Relaxed surfaces of BaPr2Lu2O7 (Cmc21)

Miller indices refer to the conventional cell with roughly a = 20.9 Å, b = 6.0 Å, c = 6.0 Å. A slab's termination, or an adsorbate's site, needn't be the most stable one. Unless it was free, the lattice is the bulk crystal's, which may come from another functional.

A (100) slab (2 Ba, 4 Lu, 14 O and 4 Pr atoms), relaxed in r2SCAN+rVV10 with the first 6 atoms held:
24
Lattice="5.9742 0 0 0 6.0255 0 0 0 24.2367" pbc="T T F"
O 4.835 2.107 11.954
O 1.848 3.919 11.954
Pr 1.331 1.647 12.44
Pr 4.318 4.379 12.44
O 2.856 0.158 13.569
O 5.843 5.868 13.569
O 5.971 0.042 8.131
O 2.984 5.983 8.131
Lu 1.537 1.498 8.194
Lu 4.524 4.528 8.194
O 0.063 3.036 8.648
O 3.05 2.989 8.648
Pr 4.552 1.39 9.729
Pr 1.565 4.636 9.729
O 1.499 0.978 10.262
O 4.486 5.048 10.262
Lu 4.506 1.466 14.22
Lu 1.519 4.559 14.22
O 0.271 2.792 14.387
O 3.258 3.233 14.387
O 4.306 1.003 16.288
Ba 1.713 1.466 16.284
Ba 4.7 4.559 16.284
O 1.319 5.022 16.288

A (100) slab (2 Ba, 4 Lu, 14 O and 4 Pr atoms), relaxed in r2SCAN+rVV10:
24
Lattice="5.9742 0 0 0 6.0255 0 0 0 24.5646" pbc="T T F"
O 1.899 0.876 7.974
O 4.886 5.15 7.974
Pr 4.182 1.262 8.335
Pr 1.195 4.763 8.335
O 5.682 2.698 9.566
O 2.695 3.328 9.566
Lu 1.488 1.586 10.133
Lu 4.475 4.44 10.133
O 3.4 0.348 10.285
O 0.412 5.678 10.285
Ba 4.665 1.433 12.282
O 1.442 1.905 12.282
O 4.429 4.12 12.282
Ba 1.678 4.592 12.282
O 3.4 0.348 14.279
O 0.412 5.678 14.279
Lu 1.488 1.586 14.431
Lu 4.475 4.44 14.431
O 5.682 2.698 14.999
O 2.695 3.328 14.999
Pr 4.182 1.262 16.23
Pr 1.195 4.763 16.23
O 1.899 0.876 16.59
O 4.886 5.15 16.59

A (010) slab (8 Ba, 16 Lu, 56 O and 16 Pr atoms), relaxed in r2SCAN+rVV10:
96
Lattice="5.9742 0 0 0 20.8203 0 0 0 27.5705" pbc="T T F"
O 3.542 2.108 8.32
O 2.326 8.134 8.327
O 2.326 12.687 8.327
O 3.542 18.712 8.32
O 4.764 10.41 8.912
O 1.838 4.324 9.026
O 1.838 16.497 9.026
Ba 4.585 0 9.132
Lu 4.221 8.371 9.186
Ba 1.389 10.41 9.232
Lu 4.221 12.45 9.186
Lu 1.642 2.159 9.331
Lu 1.642 18.661 9.331
Pr 4.169 3.955 9.417
Pr 4.169 16.865 9.417
O 4.802 6.238 9.479
Pr 1.26 6.494 9.456
Pr 1.26 14.326 9.456
O 4.802 14.583 9.479
O 1.382 0 9.561
O 5.842 2.671 10.569
O 5.842 18.15 10.569
O 0.044 8.275 10.784
O 0.044 12.545 10.784
O 3.224 8.533 11.001
O 3.224 12.287 11.001
O 2.783 2.593 11.078
O 2.783 18.227 11.078
O 1.968 6.054 11.665
O 1.968 14.766 11.665
O 4.479 0 11.855
Pr 4.428 6.671 12.108
Ba 4.653 10.41 12.148
Pr 4.428 14.15 12.108
Ba 1.649 0 12.304
Lu 4.566 2.076 12.25
Lu 1.539 8.318 12.333
Lu 1.539 12.502 12.333
Lu 4.566 18.744 12.25
Pr 1.361 3.945 12.441
Pr 1.361 16.875 12.441
O 4.86 4.423 12.752
O 1.428 10.41 12.754
O 4.86 16.397 12.752
O 0.302 2.004 13.575
O 0.302 18.816 13.575
O 5.967 7.63 13.707
O 5.967 13.191 13.707
O 2.98 7.63 13.863
O 2.98 13.191 13.863
O 3.289 2.004 13.995
O 3.289 18.816 13.995
O 1.872 4.423 14.818
O 4.415 10.41 14.816
O 1.872 16.397 14.818
Pr 4.348 3.945 15.129
Pr 4.348 16.875 15.129
Lu 4.526 8.318 15.237
Lu 4.526 12.502 15.237
Ba 4.636 0 15.266
Lu 1.579 2.076 15.32
Lu 1.579 18.744 15.32
Ba 1.666 10.41 15.423
Pr 1.44 6.671 15.463
Pr 1.44 14.15 15.463
O 1.492 0 15.715
O 4.955 6.054 15.906
O 4.955 14.766 15.906
O 5.77 2.593 16.492
O 5.77 18.227 16.492
O 0.237 8.533 16.57
O 0.237 12.287 16.57
O 3.031 8.275 16.787
O 3.031 12.545 16.787
O 2.855 2.671 17.001
O 2.855 18.15 17.001
O 4.369 0 18.01
O 1.815 6.238 18.091
Pr 4.247 6.494 18.114
Pr 4.247 14.326 18.114
O 1.815 14.583 18.091
Lu 4.629 2.159 18.24
Pr 1.181 3.955 18.153
Pr 1.181 16.865 18.153
Lu 4.629 18.661 18.24
Ba 4.376 10.41 18.339
Ba 1.598 0 18.439
Lu 1.234 8.371 18.385
Lu 1.234 12.45 18.385
O 4.826 4.324 18.544
O 4.826 16.497 18.544
O 1.777 10.41 18.659
O 5.314 8.134 19.244
O 5.314 12.687 19.244
O 0.555 2.108 19.25
O 0.555 18.712 19.25

A (100) slab (4 Ba, 8 Lu, 28 O and 8 Pr atoms), relaxed in r2SCAN+rVV10 with the first 28 atoms held:
48
Lattice="5.9742 0 0 0 6.0255 0 0 0 34.6469" pbc="T T F"
O 4.835 2.107 11.954
O 1.848 3.919 11.954
Pr 1.331 1.647 12.44
Pr 4.318 4.379 12.44
O 2.856 0.158 13.569
O 5.843 5.868 13.569
Lu 4.489 1.442 14.217
Lu 1.502 4.584 14.217
O 0.176 2.872 14.363
O 3.163 3.153 14.363
O 4.453 1.023 16.337
Ba 1.603 1.643 16.337
Ba 4.591 4.383 16.337
O 1.465 5.003 16.337
O 0.176 2.872 18.31
O 3.163 3.153 18.31
Lu 4.489 1.442 18.457
Lu 1.502 4.584 18.457
O 2.856 0.158 19.104
O 5.843 5.868 19.104
Pr 1.331 1.647 20.234
Pr 4.318 4.379 20.234
O 4.835 2.107 20.719
O 1.848 3.919 20.719
O 1.848 0.906 22.365
O 4.835 5.12 22.365
Pr 4.318 1.366 22.85
Pr 1.331 4.66 22.85
O 0.008 0.038 8.14
O 2.995 5.988 8.14
Lu 1.542 1.497 8.2
Lu 4.53 4.528 8.2
O 0.061 3.028 8.652
O 3.048 2.997 8.652
Pr 4.545 1.39 9.733
Pr 1.558 4.635 9.733
O 1.528 0.98 10.269
O 4.515 5.045 10.269
O 5.795 2.784 24.074
O 2.807 3.241 24.074
Lu 1.531 1.54 24.678
Lu 4.518 4.486 24.678
O 3.303 0.258 24.82
O 0.316 5.768 24.82
Ba 4.711 1.557 26.723
O 1.344 1.982 26.742
O 4.331 4.044 26.742
Ba 1.724 4.469 26.723
